Relaxed surfaces of Sc4Sb3Te (Cmmm)

Miller indices refer to the conventional cell with roughly a = 8.3 Å, b = 11.8 Å, c = 4.2 Å. A slab's termination, or an adsorbate's site, needn't be the most stable one. Unless it was free, the lattice is the bulk crystal's, which may come from another functional.

A (010) slab with H added as an adsorbate (HSb12Sc16Te4), relaxed in RPBE with the first 16 atoms held:
33
Lattice="-8.4193 0 0 -4.2097 -8.413 0 0 0 23.8487" pbc="T T F"
Sb -8.419 -6.317 6.115
Sb -4.21 -6.317 6.115
Sb -8.419 -2.096 6.115
Sb -4.21 -2.096 6.115
Sc -6.315 -4.206 6.369
Sc -2.105 -4.206 6.369
Sc -6.315 0 6.351
Sc -2.105 0 6.351
Sc -8.419 -6.248 9.208
Sc -4.21 -6.248 9.208
Sb -6.315 -4.206 9.208
Sb -2.105 -4.206 9.208
Sc -8.419 -2.165 9.208
Sc -4.21 -2.165 9.208
Te -6.315 0 9.208
Te -2.105 0 9.208
Sb -8.419 -6.307 12.12
Sb -8.419 -2.101 12.105
Sb -4.21 -2.094 12.108
Sb -4.21 -6.307 12.168
Sc -6.302 -4.216 12.215
Sc -2.118 -4.216 12.215
Sc -10.533 -8.399 12.292
Sc -6.305 -8.399 12.292
Sc -8.419 -6.401 14.942
Sc -8.419 -2.01 14.921
Sc -4.21 -2.049 14.927
Sc -4.21 -6.384 15.195
Te -10.482 -4.177 15.285
Te -6.357 -4.177 15.285
Sb -6.281 -0.031 15.347
Sb -2.138 -0.031 15.347
H -4.21 -6.12 17.007

A (010) slab with H added as an adsorbate (HSb12Sc16Te4), relaxed in RPBE with the first 16 atoms held:
33
Lattice="-8.4193 0 0 -4.2097 -8.413 0 0 0 23.8487" pbc="T T F"
Te -6.315 -4.206 6.022
Te -2.105 -4.206 6.022
Sb -6.315 0 5.988
Sb -2.105 0 5.988
Sc -8.419 -6.397 6.371
Sc -4.21 -6.397 6.371
Sc -8.419 -2.016 6.371
Sc -4.21 -2.016 6.371
Sc -6.315 0 9.134
Sc -2.105 0 9.134
Sb -8.419 -6.31 9.171
Sb -4.21 -6.31 9.171
Sc -6.315 -4.206 9.208
Sc -2.105 -4.206 9.208
Sb -8.419 -2.103 9.171
Sb -4.21 -2.103 9.171
Sb -6.315 -4.211 12.096
Sb -2.105 -4.202 12.096
Te -6.315 0 12.128
Te -2.105 0 12.086
Sc -8.431 -6.259 12.193
Sc -4.198 -6.259 12.193
Sc -8.408 -2.154 12.193
Sc -4.221 -2.154 12.193
Sc -10.524 -4.224 14.956
Sc -6.315 -4.189 14.956
Sc -2.105 0 14.968
Sb -8.383 -6.292 15.208
Sb -4.246 -6.292 15.208
Sb -8.455 -2.121 15.208
Sb -4.174 -2.121 15.208
Sc -6.315 0 15.292
H -6.315 0 17.111

A (010) slab with H added as an adsorbate (HSb12Sc16Te4), relaxed in RPBE with the first 16 atoms held:
33
Lattice="-8.4193 0 0 -4.2097 -8.413 0 0 0 23.8487" pbc="T T F"
Sb -8.419 -6.317 6.115
Sb -4.21 -6.317 6.115
Sb -8.419 -2.096 6.115
Sb -4.21 -2.096 6.115
Sc -6.315 -4.206 6.369
Sc -2.105 -4.206 6.369
Sc -6.315 0 6.351
Sc -2.105 0 6.351
Sc -8.419 -6.248 9.208
Sc -4.21 -6.248 9.208
Sb -6.315 -4.206 9.208
Sb -2.105 -4.206 9.208
Sc -8.419 -2.165 9.208
Sc -4.21 -2.165 9.208
Te -6.315 0 9.208
Te -2.105 0 9.208
Sb -8.39 -6.33 12.14
Sb -4.239 -6.33 12.14
Sb -8.393 -2.118 12.086
Sb -4.236 -2.118 12.086
Sc -10.524 -4.231 12.205
Sc -10.524 -8.401 12.326
Sc -6.315 -4.214 12.251
Sc -2.105 -0.094 12.63
H -2.105 -1.539 14.003
Sc -8.674 -1.833 14.894
Sc -3.955 -1.833 14.894
Sc -8.407 -6.339 14.979
Sc -4.222 -6.339 14.979
Sb -10.524 -8.396 15.33
Te -6.315 -4.051 15.264
Te -2.105 -4.203 15.353
Sb -6.315 -8.127 15.891

A (010) slab with OH added as an adsorbate (HOSb12Sc16Te4), relaxed in RPBE with the first 16 atoms held:
34
Lattice="-8.4193 0 0 -4.2097 -8.413 0 0 0 23.8487" pbc="T T F"
Sb -8.419 -6.317 6.115
Sb -4.21 -6.317 6.115
Sb -8.419 -2.096 6.115
Sb -4.21 -2.096 6.115
Sc -6.315 -4.206 6.369
Sc -2.105 -4.206 6.369
Sc -6.315 0 6.351
Sc -2.105 0 6.351
Sc -8.419 -6.248 9.208
Sc -4.21 -6.248 9.208
Sb -6.315 -4.206 9.208
Sb -2.105 -4.206 9.208
Sc -8.419 -2.165 9.208
Sc -4.21 -2.165 9.208
Te -6.315 0 9.208
Te -2.105 0 9.208
Sb -8.421 -6.309 12.112
Sb -8.421 -2.106 12.101
Sb -4.211 -2.094 12.1
Sb -4.211 -6.308 12.244
Sc -6.299 -4.225 12.194
Sc -2.123 -4.225 12.194
Sc -10.544 -8.392 12.277
Sc -6.298 -8.391 12.278
Sc -8.422 -6.407 14.924
Sc -4.212 -2.053 14.91
Sc -8.421 -2.001 14.908
Te -10.474 -4.17 15.268
Te -6.37 -4.169 15.267
Sb -6.274 -0.04 15.326
Sb -2.149 -0.039 15.327
Sc -4.211 -6.38 15.528
O -4.221 -6.264 17.387
H -4.314 -6.577 18.294

A (010) slab with OH added as an adsorbate (HOSb12Sc16Te4), relaxed in RPBE with the first 16 atoms held:
34
Lattice="-8.4193 0 0 -4.2097 -8.413 0 0 0 23.8487" pbc="T T F"
Te -6.315 -4.206 6.022
Te -2.105 -4.206 6.022
Sb -6.315 0 5.988
Sb -2.105 0 5.988
Sc -8.419 -6.397 6.371
Sc -4.21 -6.397 6.371
Sc -8.419 -2.016 6.371
Sc -4.21 -2.016 6.371
Sc -6.315 0 9.134
Sc -2.105 0 9.134
Sb -8.419 -6.31 9.171
Sb -4.21 -6.31 9.171
Sc -6.315 -4.206 9.208
Sc -2.105 -4.206 9.208
Sb -8.419 -2.103 9.171
Sb -4.21 -2.103 9.171
Sb -6.315 -4.215 12.094
Sb -2.105 -4.197 12.094
Te -2.105 0.001 12.08
Sc -8.437 -6.264 12.182
Sc -4.193 -6.264 12.183
Sc -8.403 -2.148 12.182
Sc -4.227 -2.148 12.182
Te -6.315 0.001 12.168
Sc -10.526 -4.213 14.949
Sc -6.317 -4.198 14.95
Sc -2.108 0.001 14.955
Sb -8.391 -6.293 15.193
Sb -4.242 -6.294 15.196
Sb -8.452 -2.117 15.194
Sb -4.181 -2.118 15.193
Sc -6.318 0 15.693
O -10.539 -8.409 17.545
H -10.79 -8.324 18.47

A (201) slab with H added as an adsorbate (HSb9Sc12Te3), relaxed in RPBE with the first 16 atoms held:
25
Lattice="8.4091 0 0 0.0141 8.4091 0 0 0 20.9381" pbc="T T F"
Te 1.046 1.044 6.125
Sb 5.26 1.045 6.101
Sb 1.054 5.258 6.101
Sb 5.264 5.255 6.071
Sc 3.195 3.19 6.398
Sc 7.325 3.189 6.4
Sc 3.201 7.32 6.4
Sc 7.323 7.311 6.377
Sc 5.228 1.079 9.219
Sb 3.158 3.153 9.219
Sb 7.362 3.153 9.219
Sc 1.087 5.227 9.219
Sc 5.232 5.224 9.182
Sb 3.165 7.357 9.219
Te 7.37 7.357 9.219
Sc 1.083 1.082 9.256
Sc 3.133 3.128 12.049
Sc 7.408 3.122 12.051
Sc 3.134 7.403 12.051
Sb 1.078 1.076 12.316
Sb 5.242 1.08 12.285
Sb 1.089 5.24 12.285
Te 5.25 5.241 12.255
Sc 7.4 7.387 12.381
H 7.286 7.274 14.192

A (201) slab with H added as an adsorbate (HSb9Sc12Te3), relaxed in RPBE with the first 16 atoms held:
25
Lattice="8.4091 0 0 0.0141 8.4091 0 0 0 20.9381" pbc="T T F"
Te 1.046 1.044 6.125
Sb 5.26 1.045 6.101
Sb 1.054 5.258 6.101
Sb 5.264 5.255 6.071
Sc 3.195 3.19 6.398
Sc 7.325 3.189 6.4
Sc 3.201 7.32 6.4
Sc 7.323 7.311 6.377
Sc 5.228 1.079 9.219
Sb 3.158 3.153 9.219
Sb 7.362 3.153 9.219
Sc 1.087 5.227 9.219
Sc 5.232 5.224 9.182
Sb 3.165 7.357 9.219
Te 7.37 7.357 9.219
Sc 1.083 1.082 9.256
Sc 7.408 3.344 12.025
Sc 7.428 7.169 12.047
Sc 3.116 2.811 12.091
Sc 3.124 7.695 12.092
Sb 0.754 1.049 12.221
Sb 5.527 1.045 12.218
Sb 1.208 5.257 12.329
Te 5.14 5.264 12.292
H 3.11 1.052 13.081

A (201) slab with OH added as an adsorbate (HOSb9Sc12Te3), relaxed in RPBE with the first 16 atoms held:
26
Lattice="8.4091 0 0 0.0141 8.4091 0 0 0 20.9381" pbc="T T F"
Te 1.046 1.044 6.125
Sb 5.26 1.045 6.101
Sb 1.054 5.258 6.101
Sb 5.264 5.255 6.071
Sc 3.195 3.19 6.398
Sc 7.325 3.189 6.4
Sc 3.201 7.32 6.4
Sc 7.323 7.311 6.377
Sc 5.228 1.079 9.219
Sb 3.158 3.153 9.219
Sb 7.362 3.153 9.219
Sc 1.087 5.227 9.219
Sc 5.232 5.224 9.182
Sb 3.165 7.357 9.219
Te 7.37 7.357 9.219
Sc 1.083 1.082 9.256
Sc 7.408 3.12 12.042
Sc 3.13 7.403 12.042
Sc 3.119 3.116 12.057
Te 5.249 5.242 12.248
Sb 1.063 1.063 12.312
Sb 5.242 1.074 12.284
Sb 1.081 5.242 12.283
Sc 7.395 7.386 12.802
O 7.334 7.337 14.657
H 7.432 7.664 15.558
